Relaxed structures: Pm-3m CsPbCl3(100) on P-3m1 CaMg2Sb2(0001)

3 cells of CsPbCl3(100) on 5 of CaMg2Sb2(0001), with [011] along [1-100]; the film is strained by +1.3% and −2.5% in the plane and +0.4% along its normal. The learned potential PET-MAD placed the film on the substrate, for up to three pairs of terminations. DFT then relaxed up to 6 Å on each side of the interface, with the rest of the substrate held and the rest of the film rigid, and the same atoms of each slab alone.

The interface (15 Ca, 36 Cl, 12 Cs, 30 Mg, 12 Pb and 30 Sb atoms), relaxed in r2SCAN+rVV10:
135
Lattice="0 8.0572 0 -11.6295 -4.0286 0 0 0 56" pbc="T T F"
Mg -9.306 -2.681 6.687
Mg -6.981 1.347 6.687
Mg -2.329 1.347 6.687
Mg -4.655 5.376 6.687
Mg -0.003 5.376 6.687
Sb -6.979 -1.34 7.281
Sb -9.305 2.689 7.281
Sb -4.653 2.689 7.281
Sb -0.001 2.689 7.281
Sb -2.327 6.717 7.281
Ca -11.626 -4.027 9.238
Ca -9.3 0.002 9.238
Ca -4.648 0.002 9.238
Ca -6.974 4.031 9.238
Ca -2.322 4.031 9.238
Sb -9.304 -2.686 11.064
Sb -6.978 1.343 11.064
Sb -2.326 1.343 11.064
Sb -4.652 5.371 11.064
Sb 0 5.371 11.064
Mg -6.978 -1.343 11.992
Mg -9.304 2.686 11.992
Mg -4.652 2.686 11.992
Mg 0 2.686 11.992
Mg -2.326 6.714 11.992
Mg -9.304 -2.686 13.97
Mg -6.978 1.343 13.97
Mg -2.326 1.343 13.97
Mg -4.652 5.371 13.97
Mg 0 5.371 13.97
Sb -6.978 -1.343 14.897
Sb -9.304 2.686 14.897
Sb -4.652 2.686 14.897
Sb 0 2.686 14.897
Sb -2.326 6.714 14.897
Ca -9.304 0 16.75
Ca -4.652 0 16.75
Ca 0 0 16.75
Ca -6.978 4.029 16.75
Ca -2.326 4.029 16.75
Sb -9.304 -2.686 18.602
Sb -6.978 1.343 18.602
Sb -2.326 1.343 18.602
Sb -4.652 5.371 18.602
Sb 0 5.371 18.602
Mg -6.978 -1.343 19.53
Mg -9.304 2.686 19.53
Mg -4.652 2.686 19.53
Mg 0 2.686 19.53
Mg -2.326 6.714 19.53
Mg -9.304 -2.686 21.508
Mg -6.978 1.343 21.508
Mg -2.326 1.343 21.508
Mg -4.652 5.371 21.508
Mg 0 5.371 21.508
Sb -11.611 -1.339 22.448
Sb -7.005 -1.346 22.442
Sb -4.662 2.694 22.392
Sb -2.31 6.721 22.394
Sb -9.311 2.666 22.496
Ca -4.637 0.028 24.169
Ca -2.318 4.095 24.222
Ca -9.316 -0.056 24.33
Ca -0.049 -0.017 24.315
Ca -6.96 3.995 24.274
Sb -2.345 1.465 25.895
Sb -4.657 5.429 25.887
Sb -6.812 1.25 26.228
Sb -9.391 -2.821 26.301
Sb -0.178 5.451 26.465
Mg -2.662 7.045 26.948
Mg -6.952 -1.561 26.968
Mg -0.139 2.655 27.041
Mg -4.452 2.918 26.957
Mg -9.229 2.422 27.085
Cl -3.377 -0.615 29.291
Pb -5.989 0.938 29.283
Cl -7.024 -1.799 29.424
Cl -4.306 3.222 29.376
Pb -1.595 5.175 29.406
Pb -9.616 -3.157 29.497
Cl -8.574 2.181 29.506
Cl -0.197 2.641 29.539
Cl -0.027 7.088 30.554
Cl -5.939 1.1 32.302
Cl -2.153 4.726 32.306
Cl -9.383 -2.602 32.351
Cs -2.135 1.118 32.414
Cs -5.762 4.971 32.547
Cs -9.726 0.975 32.696
Pb -9.729 -2.997 35.122
Cl -7.791 -0.983 35.122
Cl -3.914 -0.983 35.122
Pb -5.852 1.032 35.122
Cl -7.791 3.046 35.122
Cl -3.914 3.046 35.122
Cl -0.037 3.046 35.122
Pb -1.976 5.06 35.122
Cl -0.037 7.074 35.122
Cl -9.729 -2.997 37.946
Cs -9.729 1.032 37.946
Cl -5.852 1.032 37.946
Cs -1.976 1.032 37.946
Cs -5.852 5.06 37.946
Cl -1.976 5.06 37.946
Pb -9.729 -2.997 40.769
Cl -7.791 -0.983 40.769
Cl -3.914 -0.983 40.769
Pb -5.852 1.032 40.769
Cl -7.791 3.046 40.769
Cl -3.914 3.046 40.769
Cl -0.037 3.046 40.769
Pb -1.976 5.06 40.769
Cl -0.037 7.074 40.769
Cl -9.729 -2.997 43.592
Cs -9.729 1.032 43.592
Cl -5.852 1.032 43.592
Cs -1.976 1.032 43.592
Cs -5.852 5.06 43.592
Cl -1.976 5.06 43.592
Cl -7.8 -0.97 46.382
Cl -3.929 -0.993 46.377
Cl -7.805 3.036 46.377
Cl -0.052 3.036 46.377
Cl -3.924 3.059 46.382
Cl -0.047 7.087 46.382
Pb -9.732 -2.99 46.52
Pb -5.855 1.039 46.52
Pb -1.979 5.067 46.52
Cs -9.732 1.034 48.764
Cs -1.979 1.034 48.764
Cs -5.855 5.062 48.764
Cl -9.75 -2.999 49.298
Cl -5.873 1.03 49.298
Cl -1.997 5.059 49.298

The strained slab of Pm-3m CsPbCl3(100) alone (36 Cl, 12 Cs and 12 Pb atoms), relaxed in r2SCAN+rVV10:
60
Lattice="0 8.0572 0 -11.6295 -4.0286 0 0 0 33.6" pbc="T T F"
Pb -9.759 -2.997 6.96
Pb -5.881 1.029 6.959
Pb -2.006 5.061 6.96
Cl -7.822 3.04 7.341
Cl -3.942 3.045 7.343
Cl -0.067 3.045 7.349
Cl -7.817 -0.986 7.355
Cl -3.944 -0.988 7.361
Cl -0.071 7.077 7.356
Cl -9.753 -3.002 9.631
Cl -5.882 1.042 9.631
Cl -2.003 5.05 9.631
Cs -9.754 1.03 9.674
Cs -2.005 1.035 9.677
Cs -5.881 5.048 9.676
Pb -9.757 -2.993 12.493
Cl -7.819 -0.979 12.493
Cl -3.942 -0.979 12.493
Pb -5.881 1.035 12.493
Cl -7.819 3.049 12.493
Cl -3.942 3.05 12.493
Cl -0.066 3.05 12.493
Pb -2.004 5.064 12.493
Cl -0.066 7.078 12.493
Cl -9.757 -2.993 15.317
Cs -9.757 1.035 15.317
Cl -5.881 1.035 15.317
Cs -2.004 1.035 15.317
Cs -5.881 5.064 15.317
Cl -2.004 5.064 15.317
Pb -9.757 -2.993 18.14
Cl -7.819 -0.979 18.14
Cl -3.942 -0.979 18.14
Pb -5.881 1.035 18.14
Cl -7.819 3.049 18.14
Cl -3.942 3.05 18.14
Cl -0.066 3.05 18.14
Pb -2.004 5.064 18.14
Cl -0.066 7.078 18.14
Cl -9.757 -2.993 20.964
Cs -9.757 1.035 20.964
Cl -5.881 1.035 20.964
Cs -2.004 1.035 20.964
Cs -5.881 5.064 20.964
Cl -2.004 5.064 20.964
Cl -3.957 -0.989 23.748
Cl -7.834 3.04 23.748
Cl -0.081 3.04 23.748
Cl -7.828 -0.966 23.753
Cl -3.952 3.062 23.753
Cl -0.075 7.091 23.753
Pb -9.76 -2.986 23.892
Pb -5.883 1.042 23.892
Pb -2.007 5.071 23.892
Cs -9.76 1.038 26.136
Cs -2.007 1.038 26.136
Cs -5.884 5.066 26.136
Cl -9.778 -2.995 26.669
Cl -5.902 1.034 26.669
Cl -2.025 5.062 26.669

The interface (15 Ca, 36 Cl, 12 Cs, 30 Mg, 12 Pb and 30 Sb atoms), relaxed in r2SCAN+rVV10:
135
Lattice="0 8.0572 0 -11.6295 -4.0286 0 0 0 56" pbc="T T F"
Mg -9.306 -2.681 6.751
Mg -6.981 1.347 6.751
Mg -2.329 1.347 6.751
Mg -4.655 5.376 6.751
Mg -0.003 5.376 6.751
Sb -6.979 -1.34 7.345
Sb -9.305 2.689 7.345
Sb -4.653 2.689 7.345
Sb -0.001 2.689 7.345
Sb -2.327 6.717 7.345
Ca -11.626 -4.027 9.302
Ca -9.3 0.002 9.302
Ca -4.648 0.002 9.302
Ca -6.974 4.031 9.302
Ca -2.322 4.031 9.302
Sb -9.304 -2.686 11.129
Sb -6.978 1.343 11.129
Sb -2.326 1.343 11.129
Sb -4.652 5.371 11.129
Sb 0 5.371 11.129
Mg -6.978 -1.343 12.056
Mg -9.304 2.686 12.056
Mg -4.652 2.686 12.056
Mg 0 2.686 12.056
Mg -2.326 6.714 12.056
Mg -9.304 -2.686 14.034
Mg -6.978 1.343 14.034
Mg -2.326 1.343 14.034
Mg -4.652 5.371 14.034
Mg 0 5.371 14.034
Sb -6.978 -1.343 14.961
Sb -9.304 2.686 14.961
Sb -4.652 2.686 14.961
Sb 0 2.686 14.961
Sb -2.326 6.714 14.961
Ca -9.304 0 16.814
Ca -4.652 0 16.814
Ca 0 0 16.814
Ca -6.978 4.029 16.814
Ca -2.326 4.029 16.814
Sb -9.304 -2.686 18.667
Sb -6.978 1.343 18.667
Sb -2.326 1.343 18.667
Sb -4.652 5.371 18.667
Sb 0 5.371 18.667
Mg -6.978 -1.343 19.594
Mg -9.304 2.686 19.594
Mg -4.652 2.686 19.594
Mg 0 2.686 19.594
Mg -2.326 6.714 19.594
Mg -9.304 -2.686 21.572
Mg -6.978 1.343 21.572
Mg -2.326 1.343 21.572
Mg -4.652 5.371 21.572
Mg 0 5.371 21.572
Sb -6.99 -1.342 22.51
Sb -9.328 2.682 22.481
Sb -4.64 2.687 22.51
Sb 0 2.683 22.494
Sb -2.302 6.71 22.481
Ca -4.568 -0.045 24.257
Ca -7.065 3.984 24.258
Ca -0.001 0.005 24.422
Ca -9.425 0.052 24.383
Ca -2.207 4.08 24.382
Sb -4.622 5.326 26.148
Sb -7.013 1.298 26.151
Sb -9.357 -2.658 26.284
Sb -2.279 1.368 26.281
Mg -6.954 -1.403 26.418
Mg -4.679 2.625 26.416
Sb -0.004 5.51 26.477
Mg -9.169 2.749 27.163
Mg -0.005 2.788 27.154
Mg -2.469 6.777 27.163
Cl -0.014 2.792 29.627
Cl -8.39 2.875 29.567
Cl -3.256 6.903 29.565
Cs -8.088 -0.697 29.944
Cs -3.57 3.331 29.947
Cs -0.009 7.37 30.254
Cl -5.754 1.252 32.163
Cl -5.902 5.287 32.165
Pb -3.874 -0.847 32.355
Pb -7.777 3.182 32.356
Pb -0.011 3.184 32.478
Cl -9.69 -2.838 32.702
Cl -9.685 1.163 32.726
Cl -1.966 1.196 32.703
Cl -1.968 5.188 32.725
Cs -7.763 -0.865 35.218
Cl -3.886 -0.865 35.218
Cl -7.763 3.164 35.218
Cs -3.886 3.163 35.218
Cl -0.01 3.163 35.218
Cs -0.01 7.192 35.218
Cl -9.701 -2.879 38.041
Pb -3.886 -0.865 38.041
Cl -9.701 1.149 38.041
Cl -5.825 1.149 38.041
Cl -1.948 1.149 38.041
Pb -7.763 3.164 38.041
Pb -0.01 3.163 38.041
Cl -5.825 5.178 38.041
Cl -1.948 5.178 38.041
Cs -7.763 -0.865 40.864
Cl -3.886 -0.865 40.864
Cl -7.763 3.164 40.864
Cs -3.886 3.163 40.864
Cl -0.01 3.163 40.864
Cs -0.01 7.192 40.864
Cl -9.701 -2.879 43.688
Pb -3.886 -0.865 43.688
Cl -9.701 1.149 43.688
Cl -5.825 1.149 43.688
Cl -1.948 1.149 43.688
Pb -7.763 3.164 43.688
Pb -0.01 3.163 43.688
Cl -5.825 5.178 43.688
Cl -1.948 5.178 43.688
Cs -7.761 -0.875 46.506
Cs -3.884 3.153 46.506
Cs -0.008 7.182 46.506
Cl -3.887 -0.87 46.561
Cl -7.763 3.158 46.561
Cl -0.01 3.158 46.561
Cl -9.703 -2.893 48.843
Cl -9.706 1.144 48.84
Cl -5.827 1.136 48.843
Cl -1.953 1.144 48.84
Cl -5.829 5.173 48.84
Cl -1.95 5.165 48.843
Pb -3.889 -0.872 49.248
Pb -7.766 3.156 49.248
Pb -0.013 3.156 49.248

The strained slab of Pm-3m CsPbCl3(100) alone (36 Cl, 12 Cs and 12 Pb atoms), relaxed in r2SCAN+rVV10:
60
Lattice="0 8.0572 0 -11.6295 -4.0286 0 0 0 33.6" pbc="T T F"
Cl -3.914 -0.517 6.966
Cl -0.045 2.858 6.962
Cl -7.775 3.004 6.955
Cs -7.739 -0.778 7.511
Cs -3.855 2.984 7.494
Cs -11.598 3.36 7.503
Cl -1.895 5.231 9.623
Pb -3.878 -0.855 9.73
Pb -7.75 3.156 9.728
Pb -0.009 3.166 9.732
Cl -5.727 5.098 9.689
Cl -9.76 1.215 9.802
Cl -9.615 -2.802 9.883
Cl -5.906 1.061 9.978
Cl -1.985 1.197 10.018
Cs -7.761 -0.885 12.639
Cl -3.885 -0.885 12.639
Cl -7.761 3.143 12.639
Cs -3.885 3.143 12.639
Cl -0.008 3.143 12.639
Cs -0.008 7.172 12.639
Cl -9.7 -2.899 15.463
Pb -3.885 -0.885 15.463
Cl -9.7 1.129 15.463
Cl -5.823 1.129 15.463
Cl -1.947 1.129 15.463
Pb -7.761 3.143 15.463
Pb -0.008 3.143 15.463
Cl -5.823 5.158 15.463
Cl -1.947 5.158 15.463
Cs -7.761 -0.885 18.286
Cl -3.885 -0.885 18.286
Cl -7.761 3.143 18.286
Cs -3.885 3.143 18.286
Cl -0.008 3.143 18.286
Cs -0.008 7.172 18.286
Cl -9.7 -2.899 21.11
Pb -3.885 -0.885 21.11
Cl -9.7 1.129 21.11
Cl -5.823 1.129 21.11
Cl -1.947 1.129 21.11
Pb -7.761 3.143 21.11
Pb -0.008 3.143 21.11
Cl -5.823 5.158 21.11
Cl -1.947 5.158 21.11
Cs -7.759 -0.896 23.927
Cs -3.883 3.133 23.927
Cs -0.006 7.162 23.927
Cl -3.885 -0.89 23.983
Cl -7.762 3.138 23.983
Cl -0.009 3.138 23.983
Cl -9.702 -2.913 26.265
Cl -9.704 1.124 26.262
Cl -5.825 1.116 26.265
Cl -1.951 1.124 26.262
Cl -1.949 5.145 26.265
Cl -5.827 5.153 26.262
Pb -3.888 -0.892 26.669
Pb -7.764 3.136 26.669
Pb -0.011 3.136 26.669
